Relaxed structures: amorphous Mo50B40Ti10

A learned potential made each cell by melting and quenching, and DFT then relaxed it at 0 K.

A cell of the glass, with its volume free (40 B, 50 Mo and 10 Ti atoms), relaxed in r2SCAN:
100
Lattice="10.6149 0 0 0 10.6149 0 0 0 10.6149" pbc="T T T"
Ti 4.235 6.478 0.287
Mo 1.214 2.948 0.48
Mo 4.065 9.763 0.459
Ti 9.519 0.398 0.554
Mo 7.89 5.783 0.558
Mo 6.373 8.106 0.596
Ti 6.391 0.501 0.712
Mo 9.3 3.453 1.146
B 2.596 4.773 1.131
Mo 6.371 3.469 1.195
Mo 1.812 0.308 1.434
Mo 0.393 5.608 1.429
B 2.719 8.32 1.372
B 8.053 9.334 1.396
Mo 3.812 2.489 1.661
B 7.916 1.758 1.75
B 4.188 4.731 1.882
B 4.397 7.979 1.988
Mo 0.49 8.567 1.998
B 4.37 0.352 2.399
B 7.543 4.958 2.636
Mo 5.743 6.205 2.725
Mo 8.503 7.393 2.706
Mo 0.098 1.726 2.847
B 9.206 5.173 2.813
Mo 2.749 6.54 2.763
Mo 5.945 9.322 2.87
B 10.432 4.006 3.016
Mo 8.373 0.035 3.211
Ti 1.959 3.828 3.233
Mo 5.953 1.67 3.406
Mo 3.087 9.273 3.372
Mo 8.291 2.948 3.556
B 6.427 4.161 3.681
Mo 2.857 1.374 3.877
B 4.624 7.624 3.924
Mo 0.259 6.177 4.136
B 1.298 8.17 4.118
B 10.097 8.458 4.08
B 4.653 0.079 4.193
Mo 0.651 10.379 4.346
Mo 4.338 3.905 4.367
B 2.63 5.476 4.584
B 9.472 1.399 4.835
Ti 8.04 5.574 4.857
B 6.595 10.446 4.857
Mo 7.112 8.204 5.041
B 7.57 1.29 5.078
Mo 9.933 3.74 5.257
B 9.23 7.469 5.255
Mo 2.825 7.368 5.677
Mo 4.853 9.078 5.696
B 2.901 2.4 5.752
Mo 8.931 9.979 5.765
Mo 6.722 3.411 5.915
B 3.692 5.348 5.962
Mo 5.067 1.318 6.076
Mo 1.73 4.463 6.207
Mo 2.694 10.421 6.227
Mo 0.74 1.883 6.308
Ti 5.686 6.108 6.301
Mo 0.413 8.358 6.253
Mo 10.246 5.92 6.814
Ti 8.544 1.774 7.045
B 0.526 10.405 6.951
B 6.259 8.086 7.126
Mo 4.239 3.517 7.191
B 2.908 1.663 7.343
Mo 8.391 7.559 7.411
B 10.372 3.669 7.52
B 1.491 6.957 7.71
Mo 6.808 10.146 7.654
Mo 8.122 4.557 7.772
Mo 3.475 5.828 8.185
B 5.749 4.683 8.253
B 1.335 5.386 8.365
Ti 4.354 8.317 8.36
Mo 1.857 9.003 8.405
B 10.513 7.61 8.48
Mo 9.624 9.881 8.541
Mo 1.88 3.256 8.608
Mo 4.342 0.52 8.699
Mo 6.443 2.439 8.901
Mo 6.401 6.775 8.982
Mo 1.353 0.713 9.112
Mo 9.755 2.355 9.171
B 8.032 0.736 9.362
Ti 10.05 5.228 9.537
B 5.902 9.524 9.585
B 6.53 4.634 9.775
B 8.047 3.757 9.971
B 7.737 9.643 9.975
Mo 4.105 3.971 10.075
B 1.889 5.016 10.075
B 3.056 1.611 10.316
Ti 1.531 7.328 10.311
B 4.804 1.871 10.353
B 0.556 9.556 10.428
Mo 9.312 7.968 10.479
B 7.951 2.05 10.61

A cell of the glass, with its volume free (40 B, 50 Mo and 10 Ti atoms), relaxed in r2SCAN:
100
Lattice="10.5966 0 0 0 10.5966 0 0 0 10.5966" pbc="T T T"
Mo 8.12 0.008 0.079
Mo 2.119 5.58 0.063
Mo 10.302 4.769 0.272
Mo 4.525 9.202 0.293
Ti 4.864 6.451 0.421
B 1.66 3.393 0.478
B 1.044 7.513 0.48
B 10.264 10.259 0.466
Mo 2.769 1.419 0.746
Mo 0.025 1.903 0.876
B 2.784 7.556 0.929
Mo 3.891 3.768 1.047
Mo 7.764 5.536 1.053
Mo 1.641 9.494 1.383
Mo 9.541 8.003 1.544
B 8.41 1.662 1.91
B 4.709 1.768 1.874
Mo 6.433 3.109 1.904
B 3.245 5.801 1.949
B 5.71 8.276 1.896
B 7.297 7.684 2.2
B 9.944 5.735 2.411
Mo 6.931 10.565 2.402
B 1.448 0.905 2.507
Ti 1.359 4.066 2.479
Mo 1.205 6.908 2.631
Mo 9.157 3.704 2.675
Ti 4.305 10.283 2.776
Mo 9.861 10.488 2.764
Mo 5.505 5.848 2.904
Mo 3.683 7.766 2.94
B 8.329 8.763 3.228
B 5.49 1.59 3.439
Mo 3.18 2.117 3.551
B 7.15 4.501 3.606
Mo 8.3 6.441 3.759
Mo 3.115 5.053 3.996
Mo 0.328 1.993 4.098
Mo 7.613 2.202 4.107
Mo 6.224 8.317 4.137
Mo 2.006 10.029 4.14
Mo 10.222 8.374 4.51
B 9.532 3.341 4.842
Mo 5.409 3.586 4.846
Ti 0.259 5.277 4.811
B 4.056 8.984 4.819
B 6.439 5.634 4.876
Ti 7.921 10.269 4.915
B 10.482 0.006 5.131
B 1.874 3.243 5.07
Mo 2.126 7.46 5.218
Mo 4.739 0.6 5.338
B 3.517 2.57 5.667
Mo 4.531 6.748 5.712
B 8.101 8.122 5.686
Mo 8.192 4.569 5.842
B 9.319 6.828 5.872
B 6.846 6.92 6.01
B 0.992 9.477 6.092
Mo 9.08 1.588 6.205
Ti 1.797 1.177 6.412
B 6.792 2.647 6.364
Mo 2.979 4.572 6.519
Ti 0.031 3.411 6.863
Mo 3.226 9.215 6.897
Mo 6.303 9.175 6.858
B 9.797 5.675 7.026
Mo 9.409 9.591 6.988
Mo 6.093 4.998 7.263
Mo 0.522 7.584 7.266
B 2.988 6.895 7.428
B 4.848 0.312 7.571
Mo 4.779 2.499 7.56
Mo 8.108 7.187 7.876
B 7.205 3.16 8.024
B 1.113 9.823 8.027
Mo 7.199 0.902 8.06
Mo 1.164 5.361 8.148
B 8.911 2.612 8.203
Mo 5.17 7.551 8.454
B 7.868 9.347 8.684
B 4.541 9.672 8.727
Mo 10.367 1.012 8.794
Mo 8.605 4.773 8.768
Mo 4.001 5.218 8.844
Mo 2.899 0.562 8.933
Mo 1.906 3.028 9
B 10.201 3.21 9.24
Ti 2.393 8.172 9.332
B 6.24 9.631 9.329
B 6.607 6.005 9.431
Mo 10.021 8.726 9.526
B 4.014 2.737 9.609
B 0.336 6.726 9.689
Mo 6.025 3.872 9.872
B 1.111 10.351 10.029
B 9.132 6.656 10.061
Ti 5.438 1.163 10.375
Ti 8.251 2.664 10.416
Mo 7.254 8.025 10.541

A cell of the glass, with its volume free (40 B, 50 Mo and 10 Ti atoms), relaxed in r2SCAN:
100
Lattice="10.6325 0 0 0 10.6325 0 0 0 10.6325" pbc="T T T"
B 0.485 8.665 0.005
Mo 8.537 1.925 0.05
B 4.534 2.145 0.262
B 5.979 5.801 0.356
Mo 0.783 6.377 0.47
B 0.973 10.213 0.659
Mo 3.815 6.742 0.85
Ti 2.75 3.835 0.91
Mo 10.328 3.639 0.956
Mo 3.032 0.526 1.114
B 8.409 0.032 1.191
Mo 8.553 5.599 1.329
Mo 5.812 3.776 1.366
Mo 6.237 0.956 1.48
Mo 9.555 8.759 1.621
Ti 4.828 9.246 1.645
Mo 6.782 7.447 1.85
Mo 1.927 8.575 1.877
B 7.216 9.617 1.945
B 4.328 2.141 2.003
B 5.5 5.811 2.114
Ti 0.069 0.857 2.193
B 2.358 5.95 2.296
B 3.993 5.164 2.529
B 0.256 7.319 2.636
Mo 8.447 2.896 2.716
B 4.111 3.546 2.911
B 4.465 0.632 2.981
Mo 0.431 5.087 2.952
B 0.131 2.898 3.237
B 2.539 4.402 3.304
B 7.808 8.666 3.274
Mo 8.385 0.234 3.442
Mo 2.605 2.1 3.573
Mo 4.293 7.216 3.602
Mo 6.796 5.094 3.815
Ti 9.009 6.717 3.805
Mo 5.826 2.339 4.032
Mo 3.021 9.8 3.97
Mo 0.064 9.125 4.174
Ti 5.968 9.958 4.18
Mo 1.67 6.947 4.426
B 8.577 8.789 4.713
B 4.271 0.916 4.771
Mo 10.389 1.463 4.834
Mo 9.195 3.961 4.85
Mo 4.133 4.677 4.882
B 8.021 1.993 5.028
Mo 1.262 3.825 5.2
B 1.286 10.475 5.198
B 10.533 5.668 5.321
Mo 6.764 7.602 5.256
B 4.544 8.54 5.365
B 4.016 2.526 5.453
B 7.926 5.656 5.809
B 6.104 5.504 5.876
B 4.211 10.18 5.876
Ti 8.27 10.355 6.114
Mo 2.535 1.129 6.316
Mo 9.482 7.574 6.418
Mo 2.42 8.773 6.54
Mo 7.141 3.53 6.68
Mo 5.469 1.197 6.777
Mo 1.447 6.018 6.853
Mo 4.315 6.726 6.869
B 5.257 4.743 7.146
Mo 3.065 3.928 7.205
Mo 0.161 10.466 7.204
Mo 10.044 2.28 7.279
Mo 5.707 9.16 7.251
Mo 9.529 4.888 7.529
B 7.736 8.479 7.653
B 3.841 10.467 7.669
B 5.134 3.155 7.76
Mo 7 6.358 7.814
B 1.459 1.878 8.046
B 9.201 9.187 8.084
Mo 7.712 0.606 8.251
B 8.302 2.832 8.539
Mo 0.64 8.156 8.464
B 3.837 8.824 8.484
B 0.368 6.032 8.839
Mo 3.479 1.922 8.923
Mo 1.297 4.044 9.14
Mo 2.723 6.364 9.053
Ti 2.108 10.21 9.141
Mo 6.251 2.341 9.43
B 9.732 3.411 9.374
Mo 4.659 4.631 9.411
Ti 9.173 7.348 9.579
Mo 5.333 7.607 9.598
Ti 5.022 10.586 9.693
Mo 7.714 4.615 9.762
B 9.939 5.117 9.853
Mo 9.787 10.316 9.967
Ti 0.799 1.658 10.202
B 7.25 6.802 10.347
B 2.055 8.036 10.313
B 3.559 8.855 10.346
Mo 7.311 9.274 10.264

A cell of the glass, with its volume free (40 B, 50 Mo and 10 Ti atoms), relaxed in r2SCAN:
100
Lattice="10.5928 0 0 0 10.5928 0 0 0 10.5928" pbc="T T T"
Mo 8.216 6.625 0.01
Mo 3.956 2.502 0.101
Mo 5.404 0.454 0.343
Mo 2.692 7.883 0.276
B 7.635 0.041 0.522
Ti 0.268 6.796 0.526
B 7.019 4.927 0.608
Mo 1.079 2.657 0.918
Mo 7.146 2.58 1.147
Mo 9.604 1.065 1.152
Ti 8.991 8.857 1.195
Mo 2.626 4.956 1.342
Ti 6.001 8.706 1.457
B 0.814 9.247 1.501
Mo 5.244 4.323 1.705
B 6.363 6.364 1.753
B 1.138 0.401 2.024
B 9.535 3.162 2.036
Mo 3.137 9.5 2.105
B 9.38 6.697 2.168
Mo 3.061 1.639 2.37
B 5.321 1.889 2.512
B 4.933 0.105 2.617
Mo 0.188 4.89 2.558
Mo 7.97 4.959 2.57
Mo 3.843 6.792 2.671
Mo 7.128 0.38 2.799
B 8.443 2.267 2.944
Mo 0.972 7.48 3.112
B 1.934 3.527 3.194
Mo 7.746 7.869 3.255
Mo 9.795 10.154 3.258
B 2.103 5.294 3.685
Mo 0.251 2.085 3.751
Mo 4.027 3.995 3.872
B 9.46 6.308 3.909
Mo 5.862 6.223 4.069
B 2.853 8.464 4.097
Mo 6.565 3.057 4.241
Mo 5.074 8.947 4.202
Ti 1.717 10.385 4.189
B 8.612 1.429 4.393
B 2.438 2.131 4.391
Mo 9.149 3.905 4.64
Ti 4.531 1.014 4.869
B 1.467 8.244 5.191
Mo 3.13 6.609 5.265
Mo 9.775 8.361 5.279
Ti 7.667 10.232 5.295
B 10.205 0.187 5.404
B 6.763 8.101 5.4
Mo 0.362 5.715 5.537
Ti 7.903 6.116 5.684
Mo 2.439 3.877 5.797
B 4.609 3.045 5.854
B 0.241 3.367 5.883
B 5.255 7.312 6.01
B 7.463 3.721 6.134
B 0.861 9.743 6.204
Mo 3.122 9.441 6.36
Ti 1.419 1.394 6.513
Mo 5.52 4.908 6.515
Mo 9.062 1.954 6.55
B 7.836 8.414 6.818
Mo 5.662 9.504 6.928
Mo 6.152 2.02 6.977
B 1.979 5.685 7.149
Mo 1.128 7.827 7.358
B 7.438 0.218 7.51
Mo 9.581 9.982 7.51
Mo 8.494 4.598 7.843
B 0.319 5.81 7.809
Mo 3.853 7.231 7.789
B 1.381 10.114 7.935
Mo 3.667 3.414 8.036
Mo 0.748 3.71 8.131
Mo 6.466 6.89 8.086
Mo 9.245 7.217 8.072
Mo 3.682 0.676 8.309
B 5.962 0.344 8.625
B 9.39 2.81 8.558
B 4.636 5.372 8.615
B 2.474 9.021 8.799
Mo 0.086 1.216 9.134
B 5.489 1.994 9.093
Mo 7.83 1.518 9.304
B 2.12 2.185 9.332
Mo 6.294 4.095 9.321
Ti 2.209 5.968 9.323
Mo 7.418 9.172 9.257
B 10.227 5.473 9.354
Mo 4.646 9.085 9.446
Mo 0.208 9.007 9.767
B 2.303 3.84 9.902
B 9.066 10.408 10.006
B 4.002 4.611 10.086
Mo 2.153 0.13 10.515
Ti 9.182 3.885 10.534
B 0.784 4.659 10.465
Mo 5.14 6.51 10.484

A cell of the glass, with its volume free (40 B, 50 Mo and 10 Ti atoms), relaxed in r2SCAN:
100
Lattice="10.6033 0 0 0 10.6033 0 0 0 10.6033" pbc="T T T"
Mo 4.446 9.644 0.009
B 1.211 5.204 0.235
Ti 2.462 7.353 0.275
B 6.453 8.652 0.284
B 1.927 9.75 0.321
B 6.598 10.362 0.371
Mo 3.909 4.627 0.605
Mo 7.839 6.951 0.552
Mo 2.756 1.316 0.791
B 7.8 4.84 0.891
B 8.773 3.445 1.032
Ti 7.95 1.331 1.255
Mo 0.056 8.401 1.347
B 6.077 5.564 1.408
Ti 10.105 5.458 1.744
Mo 5.179 7.504 1.701
Mo 0.079 2.383 1.768
Mo 6.356 3.431 1.848
B 1.983 5.231 1.767
B 9.462 10.325 1.76
B 2.393 3.407 1.858
B 4.158 2.784 1.985
B 3.257 6.353 2.029
Mo 5.327 0.626 2.285
Mo 7.566 9.141 2.346
Mo 3.175 9.477 2.289
B 9.092 7.335 2.549
Mo 0.826 10.572 2.764
Mo 7.397 6.083 3.197
Ti 4.648 5.159 3.313
Mo 1.494 6.972 3.279
B 3.604 7.477 3.277
Mo 2.606 1.63 3.419
Mo 8.823 3.6 3.404
B 7.055 2.08 3.545
Mo 1.134 4.143 3.549
Mo 8.885 0.773 3.879
B 0.231 2.138 3.979
B 6.663 3.955 4.121
Mo 9.756 8.897 4.135
Mo 4.926 2.534 4.215
Mo 5.44 8.385 4.201
B 4.133 10.512 4.187
Mo 9.977 6.19 4.593
B 7.631 9.375 4.65
Ti 2.308 9.214 4.819
Mo 6.211 0.408 4.901
B 6.01 6.305 4.978
B 1.617 2.736 5.194
Mo 3.599 6.737 5.354
B 1.266 7.173 5.607
Mo 0.605 0.744 5.681
Mo 7.792 5.119 5.847
Ti 3.255 1.195 5.918
Mo 7.44 2.513 5.91
Mo 10.183 3.596 5.858
B 9.315 1.608 5.97
Mo 5.086 4.46 5.973
Mo 1.817 5.054 5.996
Mo 8.039 7.618 6.068
B 6.562 9.189 6.205
Ti 8.549 10.297 6.543
Mo 0.087 8.762 6.605
Mo 4.401 9.63 6.586
B 2.022 10.016 6.987
Mo 5.532 7.058 7.059
B 6.382 0.093 7.195
B 3.677 5.631 7.355
Mo 10.233 6.203 7.38
Mo 2.154 2.857 7.467
B 6.761 3.999 7.52
Ti 2.594 7.729 7.547
Mo 5.189 1.991 7.608
B 8.754 4.144 7.72
B 0.351 4.118 7.923
B 0.748 0.158 8.007
Mo 9.871 2.043 8.093
B 9.046 8.206 8.136
Mo 7.573 5.987 8.524
B 9.712 10.257 8.498
B 4.461 8.807 8.582
Ti 6.774 8.856 8.606
B 5.223 10.569 8.592
Mo 4.875 4.386 8.688
Mo 2.018 5.489 8.837
Mo 2.878 0.36 8.871
Ti 7.599 0.835 9.029
Mo 0.588 8.557 9.173
B 3.477 2.644 9.355
B 9.421 7.106 9.508
Mo 7.473 3.288 9.562
Mo 9.768 4.734 9.822
Mo 5.05 6.958 9.752
Mo 1.283 3.018 9.938
B 0.36 6.613 10.227
Mo 0.156 0.47 10.334
Mo 8.693 9.328 10.347
Mo 5.255 1.705 10.407
B 9.486 2.408 10.365
B 6.274 5.013 10.382

A cell of the glass, with its volume free (40 B, 50 Mo and 10 Ti atoms), relaxed in r2SCAN:
100
Lattice="10.6053 0 0 0 10.6053 0 0 0 10.6053" pbc="T T T"
Ti 2.804 4.253 0.055
Mo 8.609 9.762 0.149
Mo 2.38 1.544 0.253
Mo 7.276 3.231 0.3
B 9.725 3.714 0.266
Mo 5.479 5.674 0.507
Mo 6.407 0.772 0.617
B 0.729 3.026 0.712
Mo 1.078 9.632 0.691
Mo 0.663 5.28 1.018
Ti 3.893 9.39 0.957
B 4.27 0.923 1.083
Mo 2.792 7.062 1.298
B 9.484 8.119 1.357
Mo 8.676 5.527 1.601
B 0.68 1.451 1.779
Mo 4.565 2.92 1.778
Mo 6.163 8.741 2.03
B 6.634 6.666 2.145
Ti 9.201 2.534 2.344
B 6.743 2.33 2.477
B 4.766 6.598 2.565
B 2.099 8.869 2.642
Mo 2.492 0.525 2.741
Mo 1.697 3.327 2.73
Mo 10.241 10.164 2.716
Mo 0.379 7.418 2.805
Mo 7.744 0.185 2.938
B 10.301 4.507 2.912
Ti 6.496 4.629 2.989
Mo 5.298 0.623 3.312
Mo 8.297 7.712 3.34
B 0.512 1.573 3.527
B 8.659 4.38 3.575
Mo 4.131 8.905 3.737
B 3.666 2.128 3.79
B 9.629 5.813 3.817
B 5.417 2.858 3.883
Mo 3.756 4.383 4.045
B 0.88 5.344 3.953
Mo 2.676 6.778 4.083
B 6.702 9.154 4.399
B 8.538 9.587 4.484
Mo 5.771 6.928 4.604
B 3.492 0.333 4.726
Mo 7.482 2.65 4.697
B 10.066 8.815 4.715
Mo 1.612 9.47 4.84
Ti 10.2 3.556 4.931
Ti 9.851 0.652 5.167
Mo 1.959 1.951 5.291
Mo 8.157 5.609 5.497
Mo 0.025 6.744 5.624
Mo 7.185 0.279 5.83
Mo 4.733 1.899 5.834
Mo 5.776 4.403 5.822
B 3.864 5.692 5.836
Mo 1.645 4.867 6.212
B 3.595 3.823 6.315
Ti 8.312 8.439 6.305
Mo 5.429 8.92 6.412
Mo 2.982 7.64 6.501
B 0.882 0.28 6.619
B 8.655 2.091 6.58
B 8.07 3.771 6.684
B 9.806 4.721 6.919
B 5.048 6.575 6.861
B 6.732 6.915 6.92
Mo 3.119 10.348 6.927
B 5.421 0.348 7.269
Mo 0.266 2.425 7.298
Mo 0.357 8.786 7.308
B 4.829 3.488 7.6
Mo 6.661 2.113 7.925
B 1.413 6.733 7.912
Mo 9.192 0.389 7.964
Mo 2.825 2.647 8.084
Mo 8.872 6.445 8.146
Mo 3.59 5.415 8.197
Mo 6.465 5.021 8.268
Ti 6.976 9.831 8.539
Mo 8.916 3.326 8.748
Mo 0.685 4.793 8.748
B 9.09 8.66 8.708
Mo 1.403 0.456 8.766
Ti 5.263 7.647 8.934
Ti 2.436 8.457 9.159
Mo 4.465 0.179 9.279
B 10.462 9.635 9.407
B 1.067 2.739 9.519
B 7.922 1.242 9.61
Mo 4.83 2.96 9.753
B 1.981 6.257 9.784
B 7.783 5.244 9.972
B 9.536 5.316 10.077
B 3.677 6.491 10.056
Mo 0.017 7.444 10.051
Mo 10.019 1.378 10.507
Mo 7.652 7.417 10.452
B 6.078 9.252 10.483
